Relaxed structures from a DFT study of H on N's site at the perfect basal screw dislocation in GaN (P63mc)

They can include metastable forms and reference structures, such as a clean host or a free molecule. Learned potentials proposed many of the starting structures, and made any amorphous part.

The defect in the perfect supercell (Ga288HN287), relaxed in r2SCAN:
576
Lattice="16.5425 -15.5511 0 16.5425 15.5511 0 0 0 12.7345" pbc="T T T"
Ga 14.73 -13.019 0.024
N 14.714 -11.048 0.009
N 20.23 -10.991 -0.001
Ga 12.875 -10.392 0.003
Ga 18.382 -10.374 -0.001
N 12.869 -8.434 0
N 18.38 -8.421 0
N 23.892 -8.417 -0.001
Ga 9.188 -7.784 0
Ga 14.703 -7.787 0.002
Ga 20.217 -7.777 -0.001
N 9.186 -5.83 0
N 14.702 -5.833 0.001
N 20.215 -5.825 -0.001
Ga 7.348 -5.189 0.001
Ga 12.864 -5.195 0.001
Ga 18.377 -5.189 0
Ga 23.89 -5.186 -0.001
N 7.351 -3.235 0
N 12.865 -3.241 0
N 18.377 -3.236 0
N 23.885 -3.234 -0.001
Ga 3.656 -2.596 0.008
Ga 9.191 -2.601 0
Ga 14.703 -2.6 0
Ga 20.214 -2.595 0
N 9.2 -0.647 -0.001
N 14.706 -0.647 0
N 20.216 -0.642 0
Ga 12.87 -0.009 0
Ga 18.379 -0.003 0
Ga 23.889 -0.003 -0.001
Ga 29.396 -0.017 0.004
N 12.868 1.944 -0.001
N 18.38 1.95 0
N 29.416 1.936 0.004
N 23.892 1.951 0
Ga 9.197 2.585 -0.001
Ga 14.706 2.585 -0.001
Ga 20.217 2.591 0
Ga 25.732 2.586 0
N 9.192 4.538 -0.001
N 20.216 4.545 0
N 25.731 4.539 0
Ga 7.356 5.182 -0.001
Ga 12.864 5.172 -0.001
Ga 18.378 5.182 0
Ga 23.893 5.18 0
N 18.375 7.135 0.001
N 23.891 7.134 0.001
Ga 9.188 7.77 -0.001
Ga 20.207 7.786 0.001
N 20.197 9.745 0.003
Ga 18.354 10.402 0.022
N 18.338 12.372 0.047
N 15.682 -13.73 1.592
Ga 17.475 -12.98 1.591
N 11.947 -11.021 1.592
N 17.467 -11.023 1.591
Ga 15.628 -10.385 1.592
Ga 21.148 -10.356 1.591
N 10.108 -8.423 1.592
N 15.624 -8.43 1.592
N 21.139 -8.409 1.592
Ga 11.949 -7.792 1.592
Ga 17.46 -7.783 1.592
Ga 22.977 -7.774 1.592
N 6.425 -5.823 1.592
N 11.946 -5.837 1.592
N 17.459 -5.83 1.592
N 22.972 -5.823 1.592
Ga 10.108 -5.194 1.592
Ga 15.621 -5.192 1.592
Ga 21.133 -5.186 1.592
Ga 26.642 -5.192 1.592
N 4.591 -3.225 1.592
N 10.109 -3.24 1.592
N 15.621 -3.239 1.592
N 21.132 -3.234 1.592
N 26.633 -3.241 1.592
Ga 6.432 -2.595 1.591
Ga 11.947 -2.602 1.592
Ga 17.459 -2.597 1.592
Ga 22.969 -2.595 1.592
Ga 28.471 -2.609 1.592
N 28.473 -0.656 1.592
N 6.453 -0.641 1.591
N 11.952 -0.648 1.592
N 17.461 -0.644 1.592
N 22.971 -0.641 1.592
Ga 32.252 -0.242 1.592
H 1.89 0.024 1.59
Ga 4.622 0.002 1.591
Ga 10.116 -0.009 1.592
Ga 15.624 -0.006 1.592
Ga 21.134 -0.002 1.592
Ga 26.642 -0.009 1.592
N 10.112 1.945 1.591
N 15.624 1.947 1.592
N 26.651 1.945 1.592
N 4.602 1.956 1.591
N 21.135 1.951 1.592
Ga 6.445 2.59 1.591
Ga 11.95 2.582 1.591
Ga 17.461 2.588 1.592
Ga 22.973 2.591 1.592
Ga 28.492 2.577 1.592
N 6.438 4.543 1.591
N 11.946 4.534 1.592
N 17.46 4.541 1.592
N 22.971 4.545 1.592
Ga 10.11 5.176 1.592
Ga 15.622 5.177 1.592
Ga 21.134 5.188 1.592
Ga 26.653 5.174 1.592
N 10.103 7.127 1.592
N 15.616 7.128 1.592
N 21.129 7.143 1.592
Ga 11.942 7.762 1.592
Ga 17.454 7.772 1.592
Ga 22.97 7.774 1.592
N 11.935 9.712 1.592
N 17.439 9.721 1.592
Ga 15.587 10.321 1.592
Ga 21.129 10.372 1.592
N 15.512 12.233 1.592
Ga 17.27 13.1 1.592
N 18.338 12.371 3.136
N 18.404 -13.539 3.218
Ga 14.73 -13.019 3.159
N 14.714 -11.048 3.174
N 20.23 -10.991 3.184
Ga 12.875 -10.392 3.18
Ga 18.382 -10.374 3.184
N 12.869 -8.434 3.183
N 18.38 -8.421 3.183
N 23.892 -8.417 3.184
Ga 9.188 -7.784 3.183
Ga 14.703 -7.787 3.182
Ga 20.217 -7.777 3.184
N 9.186 -5.83 3.183
N 14.702 -5.833 3.183
N 20.215 -5.825 3.184
N 25.726 -5.829 3.185
Ga 7.348 -5.189 3.183
Ga 12.864 -5.195 3.183
Ga 18.377 -5.189 3.184
Ga 23.89 -5.186 3.184
N 29.368 -3.254 3.193
N 7.351 -3.235 3.183
N 12.865 -3.241 3.183
N 18.377 -3.236 3.183
N 23.885 -3.234 3.184
Ga 3.656 -2.596 3.175
Ga 9.191 -2.601 3.183
Ga 14.703 -2.6 3.183
Ga 20.214 -2.595 3.184
Ga 25.722 -2.597 3.185
N 31.207 -0.678 3.205
N 3.75 -0.646 3.211
N 9.2 -0.647 3.184
N 14.706 -0.647 3.183
N 20.216 -0.642 3.184
N 25.724 -0.644 3.185
Ga 7.367 -0.005 3.185
Ga 12.87 -0.009 3.184
Ga 18.379 -0.003 3.183
Ga 23.889 -0.003 3.184
Ga 29.396 -0.017 3.18
N 7.358 1.949 3.185
N 12.868 1.944 3.184
N 18.38 1.95 3.183
N 29.416 1.936 3.179
N 23.892 1.951 3.183
Ga 3.708 2.619 3.189
Ga 9.197 2.585 3.184
Ga 14.706 2.585 3.184
Ga 20.217 2.591 3.183
Ga 25.732 2.586 3.183
N 9.192 4.538 3.184
N 14.704 4.538 3.185
N 20.216 4.545 3.183
N 25.731 4.539 3.183
Ga 7.356 5.182 3.184
Ga 12.864 5.172 3.184
Ga 18.378 5.182 3.183
Ga 23.893 5.18 3.183
N 12.857 7.122 3.185
N 18.375 7.135 3.183
N 23.891 7.134 3.183
Ga 9.188 7.77 3.184
Ga 14.695 7.756 3.189
Ga 20.207 7.786 3.182
N 14.684 9.701 3.198
N 20.197 9.745 3.18
Ga 12.85 10.348 3.186
Ga 18.354 10.402 3.161
Ga 14.66 12.922 3.194
Ga 1.98 0.093 3.26
N 0.939 -0.622 4.728
N 15.63 -13.611 4.777
Ga 17.454 -12.942 4.795
N 11.949 -11.018 4.773
N 17.461 -10.998 4.781
Ga 15.617 -10.381 4.769
Ga 21.144 -10.361 4.78
N 10.108 -8.423 4.774
N 15.62 -8.427 4.773
N 21.137 -8.412 4.777
Ga 11.947 -7.789 4.773
Ga 17.458 -7.784 4.774
Ga 22.976 -7.776 4.776
N 6.425 -5.824 4.774
N 11.945 -5.834 4.774
N 17.458 -5.83 4.775
N 22.971 -5.824 4.776
Ga 10.107 -5.194 4.775
Ga 15.62 -5.192 4.775
Ga 21.134 -5.185 4.776
Ga 26.643 -5.19 4.777
N 4.585 -3.231 4.77
N 10.109 -3.24 4.775
N 15.621 -3.239 4.775
N 21.132 -3.233 4.776
N 26.635 -3.238 4.78
Ga 6.43 -2.6 4.774
Ga 11.947 -2.602 4.775
Ga 17.458 -2.597 4.775
Ga 22.969 -2.594 4.776
Ga 28.471 -2.6 4.781
N 6.462 -0.646 4.784
N 11.952 -0.648 4.776
N 17.461 -0.644 4.775
N 22.971 -0.641 4.776
N 28.477 -0.647 4.78
Ga 4.641 0 4.802
Ga 10.117 -0.009 4.776
Ga 15.624 -0.006 4.775
Ga 21.134 -0.001 4.776
Ga 26.644 -0.005 4.777
Ga 32.161 -0.012 4.755
N 10.113 1.945 4.776
N 15.625 1.947 4.775
N 26.653 1.948 4.774
N 4.61 1.955 4.781
N 21.135 1.952 4.775
Ga 6.447 2.593 4.779
Ga 11.951 2.583 4.776
Ga 17.462 2.588 4.775
Ga 22.973 2.591 4.775
Ga 28.496 2.579 4.77
N 6.438 4.544 4.777
N 11.947 4.535 4.777
N 17.462 4.541 4.776
N 22.972 4.545 4.775
Ga 10.11 5.177 4.776
Ga 15.624 5.178 4.777
Ga 21.134 5.186 4.774
Ga 26.653 5.174 4.774
N 10.104 7.129 4.777
N 15.624 7.129 4.779
N 21.131 7.141 4.772
Ga 11.942 7.766 4.778
Ga 17.459 7.781 4.771
Ga 22.971 7.773 4.774
N 11.935 9.716 4.781
N 17.458 9.739 4.766
Ga 15.615 10.359 4.775
Ga 21.127 10.367 4.772
N 15.617 12.313 4.776
Ga 17.453 12.964 4.752
N 18.386 -13.599 6.371
Ga 14.702 -12.97 6.364
N 14.704 -11.016 6.366
N 20.22 -11.005 6.367
Ga 12.865 -10.379 6.367
Ga 18.381 -10.364 6.37
N 12.864 -8.425 6.367
N 18.38 -8.414 6.368
N 23.893 -8.417 6.368
Ga 9.188 -7.783 6.366
Ga 14.702 -7.786 6.366
Ga 20.217 -7.774 6.368
N 9.186 -5.83 6.366
N 14.702 -5.832 6.367
N 20.215 -5.823 6.367
N 25.725 -5.828 6.369
Ga 7.347 -5.19 6.366
Ga 12.864 -5.195 6.366
Ga 18.376 -5.188 6.366
Ga 23.889 -5.186 6.368
N 7.349 -3.237 6.367
N 12.865 -3.241 6.367
N 18.376 -3.235 6.367
N 23.885 -3.233 6.369
N 29.403 -3.237 6.367
Ga 3.671 -2.593 6.364
Ga 9.19 -2.602 6.367
Ga 14.703 -2.6 6.367
Ga 20.213 -2.594 6.367
Ga 25.723 -2.595 6.37
N 3.681 -0.637 6.368
N 9.202 -0.648 6.37
N 14.707 -0.647 6.367
N 20.215 -0.641 6.367
N 25.726 -0.642 6.37
N 31.257 -0.644 6.363
Ga 1.843 0.002 6.368
Ga 7.371 -0.005 6.374
Ga 12.871 -0.009 6.367
Ga 18.379 -0.003 6.367
Ga 23.89 -0.002 6.368
Ga 29.41 -0.011 6.363
N 7.361 1.948 6.37
N 12.87 1.945 6.367
N 29.409 1.943 6.366
N 18.38 1.95 6.367
N 23.893 1.952 6.367
Ga 3.682 2.594 6.369
Ga 9.198 2.587 6.369
Ga 14.707 2.586 6.367
Ga 20.217 2.592 6.367
Ga 25.733 2.587 6.366
N 9.192 4.539 6.368
N 14.705 4.539 6.368
N 20.217 4.546 6.366
N 25.732 4.54 6.366
Ga 7.356 5.182 6.369
Ga 12.867 5.176 6.367
Ga 18.378 5.185 6.366
Ga 23.893 5.18 6.366
N 12.864 7.129 6.368
N 18.376 7.14 6.365
N 23.891 7.134 6.366
Ga 9.188 7.771 6.368
Ga 14.702 7.77 6.367
Ga 20.213 7.778 6.367
N 14.699 9.723 6.369
N 20.211 9.732 6.367
Ga 12.86 10.36 6.367
Ga 18.373 10.373 6.361
N 18.371 12.332 6.357
Ga 14.699 12.953 6.366
N 15.625 -13.602 7.959
Ga 17.461 -12.961 7.959
N 11.946 -11.016 7.959
N 17.463 -11.009 7.959
Ga 15.622 -10.376 7.959
Ga 21.14 -10.367 7.959
N 10.107 -8.421 7.959
N 15.622 -8.422 7.959
N 21.136 -8.416 7.959
Ga 11.945 -7.786 7.959
Ga 17.458 -7.778 7.959
Ga 22.974 -7.777 7.959
N 6.427 -5.825 7.959
N 11.945 -5.832 7.959
N 17.458 -5.826 7.959
N 22.969 -5.825 7.959
Ga 10.106 -5.193 7.959
Ga 15.619 -5.191 7.959
Ga 21.133 -5.184 7.959
Ga 26.647 -5.188 7.959
N 4.589 -3.23 7.959
N 10.108 -3.24 7.959
N 15.621 -3.238 7.959
N 21.131 -3.232 7.959
N 26.645 -3.235 7.959
Ga 6.431 -2.597 7.959
Ga 11.947 -2.603 7.959
Ga 17.458 -2.597 7.959
Ga 22.968 -2.593 7.959
Ga 28.485 -2.598 7.959
N 0.921 -0.64 7.959
N 6.438 -0.643 7.959
N 11.955 -0.649 7.959
N 17.461 -0.644 7.959
N 22.97 -0.64 7.959
N 28.492 -0.645 7.959
Ga 4.601 -0.001 7.959
Ga 10.122 -0.008 7.959
Ga 15.624 -0.006 7.959
Ga 21.133 -0.001 7.959
Ga 26.652 -0.006 7.959
Ga 32.163 -0.003 7.959
N 10.116 1.945 7.959
N 15.625 1.947 7.959
N 26.651 1.947 7.959
N 4.601 1.952 7.959
N 21.136 1.953 7.959
Ga 6.44 2.59 7.959
Ga 11.953 2.585 7.959
Ga 17.462 2.59 7.959
Ga 22.974 2.59 7.959
Ga 28.49 2.581 7.959
N 6.435 4.542 7.959
N 11.949 4.537 7.959
N 17.462 4.544 7.959
N 22.974 4.544 7.959
Ga 10.112 5.179 7.959
Ga 15.624 5.18 7.959
Ga 21.135 5.184 7.959
Ga 26.651 5.176 7.959
N 10.108 7.131 7.959
N 15.622 7.134 7.959
N 21.133 7.138 7.959
Ga 11.946 7.77 7.959
Ga 17.459 7.778 7.959
Ga 22.972 7.772 7.959
N 11.941 9.722 7.959
N 17.459 9.734 7.959
Ga 15.617 10.364 7.959
Ga 21.131 10.366 7.959
N 15.618 12.318 7.959
Ga 17.455 12.954 7.959
N 18.386 -13.599 9.546
Ga 18.381 -10.363 9.547
N 18.38 -8.414 9.55
N 23.893 -8.417 9.55
Ga 20.217 -7.774 9.549
N 25.725 -5.828 9.548
Ga 23.889 -5.186 9.55
N 23.885 -3.233 9.549
Ga 25.723 -2.595 9.548
N 3.681 -0.637 9.549
N 9.203 -0.648 9.547
N 25.726 -0.642 9.548
Ga 1.843 0.003 9.55
Ga 7.371 -0.005 9.543
Ga 23.89 -0.002 9.55
N 7.361 1.948 9.547
Ga 3.682 2.594 9.549
Ga 9.198 2.587 9.549
N 9.192 4.539 9.549
N 14.705 4.539 9.55
Ga 7.356 5.182 9.549
N 12.864 7.129 9.55
Ga 9.188 7.771 9.55
N 14.699 9.723 9.549
Ga 14.702 -12.97 9.554
N 14.704 -11.016 9.552
N 20.22 -11.005 9.55
Ga 12.865 -10.379 9.551
N 12.864 -8.425 9.551
Ga 9.188 -7.783 9.552
Ga 14.702 -7.786 9.552
N 9.186 -5.83 9.551
N 14.702 -5.832 9.551
N 20.215 -5.823 9.55
Ga 7.348 -5.19 9.551
Ga 12.864 -5.195 9.551
Ga 18.376 -5.188 9.551
N 7.349 -3.237 9.551
N 12.865 -3.241 9.551
N 18.376 -3.235 9.551
N 29.403 -3.237 9.55
Ga 3.671 -2.593 9.553
Ga 9.19 -2.602 9.55
Ga 14.703 -2.6 9.551
Ga 20.213 -2.594 9.551
N 14.707 -0.647 9.551
N 20.215 -0.641 9.551
N 31.257 -0.644 9.555
Ga 12.871 -0.009 9.551
Ga 18.379 -0.003 9.551
Ga 29.41 -0.011 9.555
N 12.87 1.945 9.55
N 29.409 1.943 9.551
N 18.38 1.95 9.55
N 23.893 1.952 9.551
Ga 14.707 2.586 9.55
Ga 20.217 2.592 9.551
Ga 25.733 2.587 9.552
N 20.217 4.546 9.551
N 25.732 4.54 9.552
Ga 12.867 5.176 9.55
Ga 18.378 5.185 9.551
Ga 23.893 5.18 9.551
N 18.376 7.14 9.552
N 23.891 7.134 9.552
Ga 14.702 7.77 9.55
Ga 20.213 7.778 9.551
N 20.211 9.732 9.551
Ga 12.86 10.36 9.551
Ga 18.373 10.373 9.556
N 18.371 12.332 9.561
Ga 14.699 12.953 9.552
N 15.63 -13.611 11.14
Ga 17.454 -12.942 11.122
N 11.949 -11.018 11.144
N 17.461 -10.997 11.136
Ga 15.617 -10.381 11.149
Ga 21.144 -10.361 11.137
N 10.108 -8.423 11.143
N 15.62 -8.427 11.145
N 21.137 -8.412 11.14
Ga 11.947 -7.789 11.145
Ga 17.458 -7.784 11.144
Ga 22.976 -7.776 11.142
N 6.425 -5.824 11.144
N 11.945 -5.834 11.144
N 17.458 -5.83 11.143
N 22.971 -5.824 11.142
Ga 10.107 -5.194 11.143
Ga 15.62 -5.192 11.143
Ga 21.134 -5.185 11.142
Ga 26.643 -5.19 11.14
N 4.585 -3.231 11.147
N 10.109 -3.24 11.142
N 15.621 -3.239 11.143
N 21.132 -3.233 11.142
N 26.635 -3.238 11.138
Ga 6.43 -2.6 11.144
Ga 11.947 -2.602 11.142
Ga 17.458 -2.597 11.143
Ga 22.969 -2.594 11.142
Ga 28.471 -2.6 11.137
N 6.462 -0.646 11.133
N 11.952 -0.648 11.142
N 17.461 -0.644 11.143
N 22.971 -0.641 11.141
N 28.477 -0.647 11.137
Ga 4.642 0 11.115
Ga 10.117 -0.009 11.141
Ga 15.624 -0.006 11.143
Ga 21.134 -0.001 11.142
Ga 26.644 -0.005 11.14
N 10.113 1.945 11.142
N 15.625 1.947 11.142
N 26.653 1.948 11.144
N 4.61 1.955 11.136
N 21.135 1.952 11.142
Ga 6.448 2.593 11.138
Ga 11.951 2.583 11.142
Ga 17.462 2.588 11.142
Ga 22.974 2.591 11.143
Ga 28.496 2.579 11.147
N 6.438 4.544 11.141
N 11.947 4.535 11.14
N 17.462 4.541 11.142
N 22.972 4.545 11.143
Ga 10.11 5.177 11.142
Ga 15.624 5.178 11.141
Ga 21.134 5.186 11.144
Ga 26.653 5.174 11.144
N 10.104 7.129 11.141
N 15.624 7.129 11.139
N 21.131 7.141 11.146
Ga 11.942 7.766 11.14
Ga 17.459 7.781 11.147
Ga 22.971 7.773 11.144
N 11.935 9.716 11.136
Ga 15.615 10.359 11.143
Ga 21.127 10.367 11.145
N 15.617 12.313 11.142
N 0.939 -0.622 11.19
Ga 32.161 -0.012 11.164
N 17.458 9.739 11.152
Ga 17.453 12.964 11.166
N 18.404 -13.539 12.699
N 25.726 -5.829 12.733
N 29.368 -3.254 12.725
Ga 25.722 -2.597 12.733
N 31.207 -0.678 12.713
N 3.751 -0.646 12.706
N 25.724 -0.644 12.732
Ga 7.367 -0.005 12.732
Ga 1.981 0.094 12.656
N 7.358 1.949 12.732
Ga 3.708 2.619 12.728
N 14.704 4.538 12.733
N 12.857 7.122 12.733
Ga 14.695 7.756 12.728
N 14.684 9.701 12.72
Ga 12.85 10.348 12.731
Ga 14.66 12.922 12.724
